Relaxed structures from a DFT study of Mo on Te's site beside a vacancy of Te in the same plane in free-standing monolayer 2H-MoTe2

They can include metastable forms and reference structures, such as a clean host or a free molecule. Learned potentials proposed many of the starting structures, and made any amorphous part.

A slab (Mo37Te70, charge -2, net moment 2 μB), relaxed in HSE06:
107
Lattice="21.0747 0 0 -10.5374 18.2512 0 0 0 20" pbc="T T F"
Te -1.846 5.23 7.944
Te 1.795 5.069 8.138
Te 3.481 2.028 8.319
Te 5.314 5.036 8.326
Te 15.727 5.087 8.267
Te 0.001 8.102 8.281
Te 3.533 8.123 8.301
Te -3.562 8.201 8.254
Te -8.688 17.193 8.266
Te 8.694 17.179 8.297
Te 7.03 2.022 8.416
Te 10.534 2.024 8.435
Te 14.055 2.037 8.413
Te 17.589 2.039 8.376
Te 8.787 5.064 8.422
Te 12.268 5.07 8.416
Te 7.019 8.105 8.425
Te 10.521 8.113 8.435
Te 14.023 8.128 8.39
Te -5.27 11.192 8.398
Te -1.747 11.187 8.352
Te 1.762 11.159 8.388
Te 5.265 11.158 8.434
Te 8.769 11.155 8.435
Te 12.286 11.164 8.429
Te -6.976 14.179 8.385
Te -3.489 14.217 8.415
Te 0.014 14.211 8.437
Te 3.512 14.2 8.438
Te -1.741 17.245 8.432
Te 5.276 17.237 8.443
Te 7.008 14.182 8.452
Te 10.544 14.224 8.471
Te 1.773 17.247 8.454
Te -5.271 17.257 8.461
Te -0.13 2.079 8.626
Mo -0.077 5.824 9.831
Mo 17.545 6.081 9.917
Mo -2.004 3.62 10.039
Mo 3.504 6.041 10.003
Mo 10.54 17.965 10.04
Mo 15.853 3.105 10.121
Mo 1.829 3.229 10.079
Mo -5.275 9.139 10.139
Mo -1.785 9.117 10.069
Mo 1.768 9.078 10.106
Mo 7.05 0.019 10.216
Mo 10.541 0.004 10.229
Mo 14.082 0.024 10.223
Mo 3.433 0.063 10.171
Mo 5.221 3.023 10.158
Mo 8.774 3.048 10.214
Mo 12.294 3.05 10.205
Mo 7.007 6.058 10.185
Mo 10.53 6.083 10.216
Mo 14.064 6.085 10.157
Mo 5.236 9.1 10.179
Mo 8.767 9.126 10.219
Mo 12.29 9.127 10.204
Mo -0.003 12.146 10.18
Mo -7.017 12.186 10.203
Mo -3.485 12.174 10.179
Mo 3.496 12.164 10.21
Mo 7.021 12.155 10.233
Mo 10.529 12.156 10.216
Mo -8.672 15.233 10.174
Mo -5.26 15.184 10.206
Mo -1.75 15.222 10.219
Mo 1.771 15.21 10.231
Mo 5.255 15.207 10.237
Mo 8.741 15.269 10.208
Mo 7.056 18.23 10.214
Mo -0.833 1.714 11.31
Te -0.038 7.819 11.697
Te -3.465 8.01 11.831
Te 5.143 5.054 11.914
Te 15.965 5.114 11.881
Te 3.434 7.982 11.897
Te -1.746 11.07 11.935
Te 1.729 11.061 11.947
Te 10.571 14.241 11.936
Te -5.315 17.275 11.942
Te 10.54 2.044 12
Te 3.382 2.133 11.961
Te 6.978 2.054 11.98
Te 14.116 2.095 11.954
Te 17.629 2.134 11.995
Te -0.006 4.215 12.01
Te 8.752 5.074 11.995
Te 12.332 5.085 11.979
Te 6.982 8.087 11.974
Te 10.535 8.113 11.998
Te 14.082 8.108 11.953
Te -5.24 11.133 11.957
Te 5.236 11.111 11.988
Te 8.779 11.149 12.017
Te 12.304 11.157 11.991
Te -6.999 14.196 12.011
Te -3.499 14.18 11.992
Te 0.002 14.162 11.987
Te 3.505 14.173 12.019
Te 7.028 14.198 12.011
Te -1.756 17.243 12.015
Te -8.8 17.273 11.966
Te 1.78 17.255 12.006
Te 5.293 17.258 12.012
Te 8.814 17.302 12.056

A slab (Mo37Te70, charge -2, net moment 2 μB), relaxed in HSE06:
107
Lattice="21.0747 0 0 -10.5374 18.2512 0 0 0 20" pbc="T T F"
Te -1.847 5.248 7.931
Te -3.54 8.226 8.249
Te -8.681 17.144 8.24
Te 1.71 5.06 8.28
Te 15.737 5.074 8.282
Te 0.011 8.139 8.289
Te 3.51 8.141 8.337
Te 8.699 17.156 8.336
Te -0.16 1.937 8.399
Te 3.427 2.048 8.366
Te 14.072 2.035 8.448
Te 17.634 2.061 8.424
Te 5.254 5.039 8.383
Te 12.257 5.061 8.439
Te 14.024 8.117 8.399
Te 12.279 11.148 8.434
Te -5.265 11.185 8.395
Te -1.736 11.209 8.374
Te 1.765 11.175 8.433
Te -6.975 14.16 8.386
Te -3.482 14.22 8.424
Te -5.259 17.251 8.437
Te 6.988 2.036 8.457
Te 10.525 2.032 8.469
Te 8.755 5.058 8.458
Te 6.993 8.092 8.469
Te 10.505 8.099 8.454
Te 8.754 11.138 8.458
Te 5.258 11.159 8.467
Te 0.023 14.233 8.453
Te 3.519 14.213 8.476
Te 7.005 14.176 8.486
Te 10.527 14.191 8.463
Te 5.289 17.249 8.479
Te -1.741 17.259 8.456
Te 1.779 17.26 8.488
Mo -0.195 5.933 9.905
Mo -3.513 6.138 9.914
Mo -1.675 3.545 9.984
Mo 10.583 17.977 10.03
Mo 3.437 0.009 10.149
Mo 1.54 3.051 10.066
Mo 15.873 3.121 10.146
Mo 3.466 6.109 10.07
Mo -5.258 9.138 10.141
Mo -1.749 9.128 10.085
Mo 7.026 0.01 10.231
Mo 5.17 3.028 10.203
Mo 8.754 3.044 10.249
Mo 12.3 3.049 10.235
Mo 6.975 6.044 10.228
Mo 10.516 6.075 10.241
Mo 14.063 6.083 10.167
Mo 1.751 9.088 10.155
Mo 5.209 9.109 10.221
Mo 8.759 9.116 10.246
Mo 12.287 9.117 10.212
Mo 10.524 12.142 10.227
Mo -7.013 12.164 10.201
Mo -3.495 12.172 10.187
Mo -0.007 12.18 10.206
Mo 3.504 12.176 10.247
Mo -8.695 15.194 10.164
Mo -5.262 15.191 10.201
Mo -1.746 15.228 10.235
Mo 8.761 15.242 10.232
Mo 7.079 18.239 10.243
Mo 10.539 0.013 10.259
Mo 14.092 0.024 10.26
Mo 7.018 12.146 10.264
Mo 1.769 15.222 10.263
Mo 5.264 15.219 10.272
Mo -0.723 1.723 11.33
Te -0.05 7.888 11.786
Te -3.449 8.035 11.846
Te 3.252 2.08 11.9
Te 17.733 2.178 11.948
Te 15.969 5.146 11.88
Te -1.751 11.092 11.948
Te 6.941 2.044 12.004
Te 10.536 2.05 12.03
Te 14.141 2.104 11.983
Te 5.106 5.053 11.963
Te 8.738 5.068 12.028
Te 12.331 5.088 11.997
Te 3.42 8.028 11.972
Te 6.968 8.082 12.003
Te 10.536 8.106 12.017
Te 14.089 8.107 11.954
Te -5.242 11.125 11.963
Te 1.722 11.093 11.977
Te 5.237 11.12 12.029
Te 8.781 11.139 12.04
Te 12.307 11.146 11.996
Te -7.002 14.183 11.997
Te -3.51 14.185 11.993
Te -0.004 14.186 12.02
Te 7.037 14.197 12.038
Te 10.58 14.213 11.958
Te -8.785 17.229 11.956
Te -1.77 17.249 12.031
Te -5.33 17.262 11.953
Te 1.78 17.266 12.039
Te 5.313 17.274 12.047
Te 0.138 4.279 12.069
Te 3.51 14.191 12.052
Te 8.846 17.289 12.053

A slab (Mo37Te70), relaxed in r2SCAN+rVV10:
107
Lattice="21.2375 0 0 -10.6187 18.3922 0 0 0 20" pbc="T T F"
Te 3.615 2.038 8.035
Te 17.597 2.066 7.982
Te 7.124 2.032 8.138
Te 14.136 2.056 8.141
Te 1.672 5.155 8.108
Te 5.3 17.357 8.12
Te 8.887 17.41 8.101
Te 10.633 2.038 8.164
Te 5.272 5.117 8.188
Te 8.849 5.118 8.171
Te 12.415 5.122 8.187
Te 16.018 5.115 8.184
Te 3.51 8.122 8.231
Te 7.066 8.18 8.182
Te 10.619 8.191 8.178
Te 14.179 8.188 8.2
Te -1.774 11.144 8.244
Te -5.304 11.223 8.204
Te 1.746 11.162 8.211
Te 5.298 11.217 8.194
Te 8.847 11.251 8.178
Te 12.39 11.256 8.186
Te -7.093 14.327 8.17
Te -3.535 14.268 8.19
Te -0.002 14.25 8.19
Te 3.534 14.265 8.174
Te 7.089 14.313 8.172
Te 10.627 14.334 8.162
Te -1.754 17.34 8.161
Te 1.776 17.348 8.169
Te -5.306 17.363 8.159
Te -8.91 17.468 8.16
Te -0.158 2.344 8.301
Te -0.067 7.988 8.295
Te -3.516 8.057 8.282
Mo 18.939 3.794 9.581
Mo 14.181 0.02 9.936
Mo 3.529 0.06 9.911
Mo -0.077 0.167 9.924
Mo 5.34 3.039 9.92
Mo 1.929 3.14 9.856
Mo 15.895 3.071 9.942
Mo 5.302 15.338 9.947
Mo -8.862 15.394 9.946
Mo 8.869 15.388 9.939
Mo -3.519 18.389 9.942
Mo 7.114 18.361 9.874
Mo 8.865 3.061 9.954
Mo 12.4 3.055 9.965
Mo 3.458 6.048 10.002
Mo 7.072 6.135 9.968
Mo 10.62 6.142 9.964
Mo 14.19 6.139 9.986
Mo 1.741 9.124 10.024
Mo 5.302 9.172 9.995
Mo 8.842 9.205 9.975
Mo 12.387 9.205 9.979
Mo 15.922 9.197 10.024
Mo -3.542 12.234 10.003
Mo -0.002 12.215 10.003
Mo 3.527 12.229 9.985
Mo -7.083 12.287 9.979
Mo 7.078 12.267 9.971
Mo 10.613 12.289 9.968
Mo -5.315 15.324 9.961
Mo -1.764 15.307 9.972
Mo 1.775 15.299 9.965
Mo 0.006 18.382 9.956
Mo -0.027 5.958 10.138
Mo 17.731 6.015 10.103
Mo -1.773 9.1 10.065
Mo -0.35 2.929 10.921
Te 17.934 2.122 11.502
Te 3.554 2.046 11.725
Te 7.094 2.032 11.74
Te 5.31 5.063 11.741
Te 7.096 14.346 11.736
Te 10.62 14.363 11.743
Te -5.329 17.395 11.715
Te 1.793 17.366 11.735
Te 5.35 17.404 11.716
Te -8.916 17.528 11.707
Te 8.873 17.479 11.733
Te 10.626 2.033 11.754
Te 14.176 2.032 11.762
Te 8.851 5.104 11.752
Te 12.387 5.109 11.753
Te 15.883 5.072 11.815
Te 0.017 8.086 11.85
Te 3.534 8.106 11.787
Te 7.082 8.165 11.777
Te 10.613 8.181 11.766
Te 14.142 8.177 11.788
Te -1.774 11.203 11.806
Te 1.77 11.2 11.794
Te 5.312 11.235 11.774
Te -5.332 11.263 11.796
Te 8.849 11.259 11.766
Te 12.378 11.265 11.765
Te -3.547 14.308 11.768
Te 0.005 14.288 11.77
Te 3.552 14.299 11.757
Te -7.108 14.36 11.755
Te -1.765 17.363 11.752
Te 1.724 4.935 11.914
Te -3.579 8.147 11.858
Te -1.743 5.095 12.018

A slab (Mo37Te70), relaxed in HSE06:
107
Lattice="21.0747 0 0 -10.5374 18.2512 0 0 0 20" pbc="T T F"
Te 3.592 2.025 8.032
Te 17.468 2.05 8.003
Te 7.073 2.021 8.14
Te 14.035 2.048 8.144
Te 1.657 5.117 8.114
Te 5.261 17.225 8.118
Te 8.82 17.259 8.092
Te 10.555 2.028 8.166
Te 5.226 5.081 8.193
Te 8.779 5.084 8.175
Te 12.32 5.088 8.191
Te 15.896 5.082 8.184
Te 3.479 8.058 8.237
Te 7.007 8.119 8.184
Te 10.534 8.131 8.18
Te 14.066 8.134 8.2
Te -1.762 11.07 8.245
Te 1.731 11.08 8.213
Te 5.255 11.13 8.196
Te -5.268 11.152 8.203
Te 8.776 11.164 8.18
Te 12.292 11.172 8.187
Te -0.002 14.149 8.189
Te -7.039 14.222 8.169
Te -3.508 14.167 8.189
Te 3.505 14.157 8.174
Te 7.032 14.201 8.175
Te 10.547 14.219 8.164
Te -5.266 17.236 8.162
Te -1.738 17.214 8.161
Te 1.767 17.223 8.173
Te -8.843 17.331 8.161
Te -0.165 2.326 8.344
Te -0.07 7.939 8.29
Te -3.501 8.026 8.275
Mo 18.791 3.83 9.556
Mo 7.049 0.001 9.936
Mo 14.079 0.028 9.931
Mo 3.499 0.066 9.905
Mo 20.985 0.14 9.91
Mo 5.301 3.019 9.915
Mo 8.799 3.043 9.949
Mo 1.923 3.117 9.851
Mo 15.777 3.057 9.94
Mo 5.257 15.221 9.94
Mo -8.793 15.274 9.941
Mo 8.802 15.264 9.933
Mo 7.071 18.2 9.865
Mo 12.309 3.035 9.961
Mo 3.426 5.999 9.999
Mo 7.013 6.092 9.964
Mo 10.537 6.1 9.96
Mo 14.085 6.101 9.979
Mo 1.721 9.057 10.019
Mo 5.259 9.103 9.992
Mo 8.771 9.135 9.97
Mo 12.288 9.138 9.974
Mo 15.792 9.144 10.016
Mo -0.002 12.13 9.996
Mo 3.499 12.137 9.979
Mo -7.033 12.201 9.972
Mo -3.518 12.151 9.995
Mo 7.021 12.171 9.966
Mo 10.529 12.193 9.963
Mo -5.275 15.21 9.954
Mo -1.749 15.197 9.964
Mo 1.762 15.185 9.959
Mo 0.007 18.248 9.95
Mo -0.032 5.94 10.133
Mo 17.576 6.014 10.094
Mo -1.764 9.04 10.058
Mo -0.366 2.977 10.924
Te 17.84 2.11 11.46
Te 3.533 2.033 11.714
Te 7.043 2.019 11.727
Te 10.548 2.022 11.742
Te 5.265 5.024 11.731
Te 8.782 5.069 11.74
Te 12.294 5.076 11.739
Te 3.523 14.193 11.745
Te 7.039 14.235 11.721
Te 10.54 14.249 11.731
Te -7.053 14.255 11.743
Te -1.749 17.236 11.739
Te 1.783 17.239 11.72
Te -5.289 17.266 11.7
Te 5.314 17.271 11.703
Te 8.804 17.331 11.724
Te -8.85 17.391 11.69
Te 14.073 2.021 11.751
Te 15.761 5.042 11.804
Te 0.011 8.041 11.843
Te 3.5 8.044 11.774
Te 7.025 8.105 11.768
Te 10.529 8.121 11.755
Te 14.031 8.123 11.773
Te -1.762 11.129 11.79
Te 1.754 11.12 11.781
Te 5.268 11.15 11.763
Te -5.295 11.191 11.783
Te 8.778 11.173 11.754
Te 12.281 11.181 11.752
Te -3.519 14.207 11.754
Te 0.005 14.186 11.756
Te 1.688 4.888 11.91
Te -3.562 8.115 11.85
Te -1.759 5.105 11.997

A slab (Mo37Te70, charge +2), relaxed in rev-vdW-DF2:
107
Lattice="21.2289 0 0 -10.6145 18.3848 0 0 0 20" pbc="T T F"
Te -1.805 5.276 7.897
Te 1.727 5.132 8.121
Te 0.009 8.199 8.235
Te -8.761 17.265 8.203
Te 8.767 17.264 8.193
Te 17.74 2.048 8.333
Te 3.424 2.069 8.303
Te 5.272 5.123 8.338
Te 15.91 5.153 8.304
Te 3.545 8.14 8.336
Te -3.571 8.207 8.282
Te 7.029 2.072 8.405
Te 10.598 2.066 8.423
Te 14.174 2.077 8.39
Te 8.821 5.117 8.416
Te 12.365 5.118 8.411
Te 7.062 8.156 8.421
Te 10.595 8.162 8.426
Te 14.131 8.173 8.392
Te -5.307 11.235 8.391
Te 1.783 11.249 8.378
Te 5.304 11.222 8.413
Te 8.829 11.209 8.422
Te 12.375 11.214 8.417
Te -1.765 11.267 8.352
Te -7.046 14.254 8.375
Te -3.532 14.316 8.4
Te 0.011 14.325 8.411
Te 3.556 14.308 8.422
Te 7.084 14.271 8.444
Te 10.616 14.268 8.412
Te -5.334 17.388 8.42
Te -1.775 17.389 8.409
Te 1.786 17.393 8.432
Te 5.328 17.373 8.398
Te -0.113 1.989 8.552
Mo -0.117 5.97 9.875
Mo -1.831 3.594 9.96
Mo -3.417 6.088 9.994
Mo 10.609 18.014 10.001
Mo 16.02 3.127 10.126
Mo 1.671 3.272 10.065
Mo 3.419 6.03 10.07
Mo 1.758 9.136 10.121
Mo -1.769 9.151 10.087
Mo 7.052 0.034 10.212
Mo 10.608 0.025 10.228
Mo 14.215 0.044 10.217
Mo 3.401 0.062 10.151
Mo 5.155 3.083 10.155
Mo 8.804 3.089 10.227
Mo 12.398 3.082 10.219
Mo 7.014 6.104 10.219
Mo 10.595 6.125 10.238
Mo 14.179 6.129 10.195
Mo 5.275 9.164 10.211
Mo 8.83 9.176 10.244
Mo 12.378 9.175 10.231
Mo 15.927 9.171 10.181
Mo -3.529 12.25 10.195
Mo 0.001 12.243 10.189
Mo 3.541 12.246 10.222
Mo 7.071 12.224 10.246
Mo 10.6 12.233 10.229
Mo 14.157 12.243 10.218
Mo -8.807 15.316 10.169
Mo -5.33 15.316 10.205
Mo -1.772 15.342 10.218
Mo 1.789 15.333 10.228
Mo 5.329 15.353 10.231
Mo 8.873 15.399 10.197
Mo 7.179 18.324 10.183
Mo -0.742 1.654 11.271
Te -0.024 7.918 11.795
Te 17.877 2.148 11.914
Te 3.285 2.167 11.942
Te 16.105 5.151 11.908
Te 3.449 8.046 11.932
Te -3.456 8.066 11.901
Te 6.962 2.091 11.996
Te 10.603 2.071 12.03
Te 14.245 2.116 11.985
Te 5.13 5.092 11.975
Te 8.796 5.111 12.045
Te 12.411 5.117 12.029
Te 7.031 8.145 12.036
Te 14.181 8.16 12.021
Te -5.281 11.203 12.009
Te -1.757 11.155 11.967
Te 1.749 11.156 11.983
Te 5.277 11.197 12.045
Te 12.39 11.222 12.039
Te -7.074 14.294 12.026
Te -3.542 14.298 12.014
Te 0.002 14.286 12.014
Te 3.553 14.298 12.035
Te 7.109 14.312 12.019
Te 10.641 14.31 11.99
Te -8.89 17.381 11.997
Te -5.393 17.418 11.965
Te -1.793 17.388 12.031
Te 1.799 17.4 12.019
Te 5.361 17.41 12.03
Te -0.027 4.235 12.055
Te 10.608 8.159 12.055
Te 8.839 11.217 12.064
Te 8.901 17.439 12.103

A slab (Mo37Te70, charge +1, net moment 1 μB), relaxed in rev-vdW-DF2:
107
Lattice="21.2289 0 0 -10.6145 18.3848 0 0 0 20" pbc="T T F"
Te -1.819 5.279 7.908
Te 1.706 5.095 8.244
Te -8.75 17.265 8.221
Te 3.422 2.081 8.346
Te 17.722 2.053 8.343
Te 15.903 5.158 8.314
Te -3.574 8.216 8.282
Te 0.021 8.195 8.264
Te 8.775 17.264 8.266
Te -0.153 1.952 8.448
Te 7.024 2.074 8.44
Te 14.169 2.075 8.418
Te 5.268 5.115 8.387
Te 8.815 5.114 8.45
Te 12.359 5.117 8.432
Te 3.541 8.152 8.358
Te 14.13 8.175 8.406
Te -5.304 11.237 8.403
Te 1.785 11.248 8.405
Te 5.303 11.223 8.446
Te 8.827 11.212 8.445
Te 12.374 11.217 8.431
Te -1.757 11.264 8.373
Te -7.037 14.252 8.387
Te -3.523 14.316 8.414
Te 0.015 14.326 8.432
Te 3.551 14.308 8.448
Te 10.614 14.274 8.44
Te -5.324 17.389 8.438
Te -1.771 17.391 8.436
Te 5.322 17.368 8.428
Te 10.594 2.065 8.452
Te 7.055 8.154 8.453
Te 10.59 8.163 8.452
Te 7.074 14.269 8.463
Te 1.785 17.392 8.457
Mo -0.177 5.983 9.924
Mo -1.8 3.56 9.953
Mo -3.425 6.118 9.992
Mo 10.65 18.078 10.029
Mo 1.545 3.131 10.101
Mo 16.014 3.144 10.142
Mo 3.437 6.088 10.116
Mo -1.768 9.141 10.1
Mo 3.412 0.049 10.165
Mo 7.059 0.032 10.238
Mo 14.209 0.041 10.243
Mo 5.174 3.084 10.205
Mo 12.394 3.084 10.243
Mo 14.176 6.133 10.207
Mo 1.762 9.144 10.156
Mo -5.295 9.173 10.189
Mo 5.264 9.165 10.24
Mo 12.381 9.18 10.245
Mo -7.068 12.24 10.228
Mo -3.525 12.249 10.208
Mo 0.004 12.248 10.21
Mo 10.604 12.228 10.247
Mo 3.536 12.25 10.249
Mo -8.785 15.313 10.182
Mo -5.319 15.307 10.218
Mo -1.769 15.338 10.238
Mo 8.849 15.37 10.229
Mo 7.152 18.355 10.206
Mo 10.611 0.023 10.256
Mo 8.804 3.083 10.259
Mo 7.017 6.107 10.254
Mo 10.597 6.124 10.262
Mo 8.825 9.183 10.268
Mo 7.073 12.23 10.271
Mo 1.786 15.333 10.253
Mo 5.321 15.341 10.259
Mo -0.728 1.711 11.273
Te -0.029 7.936 11.831
Te 3.268 2.141 11.95
Te 17.874 2.164 11.923
Te 16.106 5.166 11.921
Te -3.456 8.069 11.919
Te 6.971 2.08 12.033
Te 14.248 2.122 12.003
Te 5.137 5.101 12.012
Te 12.416 5.122 12.049
Te 3.45 8.074 11.992
Te 14.185 8.163 12.03
Te -1.758 11.149 11.977
Te -5.277 11.201 12.018
Te 1.745 11.167 12.012
Te -7.064 14.287 12.038
Te -3.539 14.292 12.03
Te 0 14.287 12.038
Te 10.65 14.311 12.002
Te -8.871 17.366 12.009
Te -5.389 17.408 11.982
Te 1.798 17.399 12.047
Te 10.607 2.069 12.056
Te -0.029 4.287 12.092
Te 8.801 5.112 12.072
Te 7.029 8.151 12.061
Te 10.611 8.165 12.071
Te 5.279 11.203 12.065
Te 8.843 11.223 12.084
Te 12.395 11.225 12.053
Te 3.546 14.298 12.063
Te 7.097 14.306 12.054
Te -1.79 17.382 12.054
Te 5.359 17.408 12.052
Te 8.906 17.434 12.08

A slab (Mo37Te70), relaxed in r2SCAN+rVV10:
107
Lattice="21.2375 0 0 -10.6187 18.3922 0 0 0 20" pbc="T T F"
Te -1.824 5.303 7.922
Te 1.746 5.092 8.235
Te -8.754 17.282 8.229
Te 17.731 2.067 8.345
Te 15.871 5.135 8.265
Te 0.018 8.193 8.279
Te 3.543 8.187 8.317
Te -3.565 8.258 8.259
Te 8.777 17.275 8.275
Te -0.159 1.964 8.432
Te 3.428 2.085 8.354
Te 7.038 2.062 8.434
Te 10.602 2.056 8.446
Te 14.174 2.065 8.415
Te 5.308 5.092 8.356
Te 8.831 5.107 8.436
Te 12.36 5.11 8.421
Te 7.06 8.159 8.443
Te 10.594 8.165 8.438
Te 14.134 8.18 8.39
Te 5.305 11.237 8.443
Te 8.83 11.222 8.439
Te 12.38 11.229 8.424
Te -5.306 11.259 8.392
Te -1.755 11.28 8.365
Te 1.78 11.254 8.411
Te -7.037 14.268 8.383
Te -3.522 14.328 8.416
Te 0.015 14.335 8.436
Te 3.547 14.315 8.447
Te 10.617 14.288 8.441
Te -5.323 17.4 8.44
Te -1.769 17.395 8.438
Te 5.322 17.373 8.43
Te 7.073 14.28 8.46
Te 1.784 17.394 8.458
Mo -1.772 3.577 9.943
Mo -0.127 5.943 9.897
Mo -3.514 6.127 9.925
Mo 10.65 18.108 10.017
Mo 1.53 3.13 10.083
Mo 16.01 3.151 10.117
Mo 3.498 6.13 10.054
Mo 1.774 9.144 10.14
Mo -5.3 9.191 10.15
Mo -1.764 9.176 10.087
Mo 3.422 0.048 10.153
Mo 7.069 0.029 10.225
Mo 10.617 0.02 10.242
Mo 14.209 0.034 10.226
Mo 5.2 3.075 10.186
Mo 8.816 3.078 10.236
Mo 12.397 3.08 10.219
Mo 7.035 6.101 10.217
Mo 10.603 6.126 10.234
Mo 14.185 6.127 10.168
Mo 5.258 9.168 10.207
Mo 8.832 9.188 10.238
Mo 12.384 9.183 10.213
Mo 7.078 12.239 10.25
Mo 10.609 12.235 10.224
Mo -7.07 12.254 10.205
Mo -3.524 12.26 10.188
Mo -0.004 12.26 10.197
Mo 3.537 12.262 10.23
Mo -8.784 15.32 10.164
Mo -5.319 15.317 10.203
Mo -1.767 15.348 10.227
Mo 1.787 15.34 10.241
Mo 5.317 15.341 10.243
Mo 8.845 15.373 10.214
Mo 7.148 18.371 10.186
Mo -0.726 1.737 11.244
Te -0.029 7.931 11.78
Te 3.275 2.149 11.91
Te 17.887 2.172 11.882
Te 16.099 5.167 11.891
Te -3.471 8.067 11.852
Te 6.988 2.077 12.002
Te 10.615 2.07 12.023
Te 14.254 2.12 11.964
Te 5.156 5.107 11.96
Te 8.81 5.113 12.028
Te 12.427 5.125 12
Te 3.454 8.072 11.958
Te 7.03 8.149 12.006
Te 10.616 8.168 12.025
Te 14.195 8.164 11.971
Te -5.281 11.205 11.975
Te -1.761 11.168 11.953
Te 1.744 11.171 11.973
Te 5.281 11.201 12.022
Te 8.848 11.225 12.042
Te 12.402 11.227 12.008
Te -7.066 14.294 12.004
Te -3.541 14.299 11.998
Te 0 14.295 12.011
Te 3.545 14.302 12.035
Te 7.096 14.311 12.023
Te 10.654 14.317 11.964
Te -8.872 17.372 11.968
Te -5.387 17.416 11.953
Te -1.787 17.389 12.028
Te 1.799 17.405 12.02
Te 5.361 17.413 12.016
Te 8.905 17.444 12.037
Te -0.021 4.291 12.078

A slab (Mo37Te70), relaxed in rev-vdW-DF2:
107
Lattice="21.2289 0 0 -10.6145 18.3848 0 0 0 20" pbc="T T F"
Te -1.806 5.294 7.908
Te 1.727 5.085 8.19
Te -8.753 17.274 8.215
Te 3.421 2.086 8.339
Te 17.729 2.062 8.337
Te 15.889 5.147 8.27
Te -3.565 8.229 8.265
Te 0.02 8.197 8.258
Te 3.544 8.15 8.333
Te 8.774 17.268 8.268
Te -0.147 1.959 8.409
Te 7.03 2.069 8.418
Te 10.596 2.061 8.436
Te 14.172 2.07 8.406
Te 5.278 5.111 8.367
Te 8.821 5.111 8.432
Te 12.362 5.113 8.415
Te 7.062 8.155 8.43
Te 10.593 8.163 8.433
Te 14.133 8.174 8.386
Te -5.3 11.246 8.385
Te 1.779 11.248 8.388
Te 5.301 11.222 8.433
Te 8.83 11.215 8.429
Te 12.379 11.221 8.415
Te -1.754 11.27 8.353
Te -7.034 14.258 8.373
Te -3.522 14.321 8.401
Te 0.013 14.329 8.422
Te 3.545 14.308 8.432
Te 7.067 14.268 8.444
Te 10.615 14.283 8.435
Te -5.326 17.396 8.431
Te -1.771 17.392 8.424
Te 1.784 17.391 8.442
Te 5.322 17.367 8.421
Mo -1.777 3.566 9.943
Mo -0.109 5.953 9.9
Mo -3.474 6.104 9.954
Mo 10.651 18.1 10.023
Mo 1.529 3.154 10.081
Mo 16.01 3.158 10.121
Mo 3.434 6.084 10.083
Mo 1.778 9.149 10.136
Mo -1.769 9.165 10.087
Mo 7.063 0.037 10.225
Mo 10.612 0.021 10.242
Mo 14.202 0.034 10.229
Mo 3.41 0.054 10.155
Mo 5.193 3.083 10.185
Mo 8.806 3.079 10.24
Mo 12.393 3.082 10.225
Mo 7.026 6.11 10.23
Mo 10.601 6.124 10.242
Mo 14.186 6.125 10.182
Mo -5.296 9.182 10.163
Mo 5.268 9.155 10.216
Mo 8.827 9.182 10.247
Mo 12.383 9.18 10.224
Mo -7.064 12.245 10.212
Mo 10.609 12.226 10.229
Mo -3.52 12.256 10.192
Mo 0.002 12.251 10.196
Mo 3.528 12.253 10.231
Mo -8.774 15.32 10.171
Mo -5.315 15.309 10.206
Mo -1.769 15.341 10.227
Mo 1.785 15.335 10.24
Mo 5.314 15.331 10.244
Mo 8.831 15.362 10.218
Mo 7.148 18.365 10.196
Mo 7.074 12.232 10.252
Mo -0.733 1.742 11.255
Te -0.021 7.929 11.795
Te 3.265 2.163 11.924
Te 17.872 2.166 11.918
Te 16.107 5.163 11.924
Te -3.463 8.061 11.882
Te 6.976 2.082 12.02
Te 10.609 2.07 12.039
Te 14.253 2.122 11.981
Te 5.138 5.106 11.982
Te 8.804 5.112 12.049
Te 12.425 5.122 12.025
Te 3.45 8.063 11.969
Te 7.032 8.149 12.04
Te 10.614 8.165 12.049
Te 14.191 8.16 12.001
Te -5.273 11.201 11.999
Te -1.757 11.158 11.967
Te 1.743 11.163 11.993
Te 5.276 11.195 12.039
Te 12.4 11.224 12.033
Te -7.06 14.288 12.025
Te -3.538 14.294 12.017
Te -0.001 14.288 12.024
Te 3.54 14.294 12.049
Te 7.088 14.3 12.043
Te 10.649 14.314 11.979
Te -8.87 17.369 11.994
Te -5.389 17.414 11.966
Te -1.789 17.385 12.041
Te 1.796 17.398 12.036
Te 5.357 17.403 12.033
Te -0.033 4.299 12.092
Te 8.845 11.223 12.063
Te 8.904 17.427 12.054
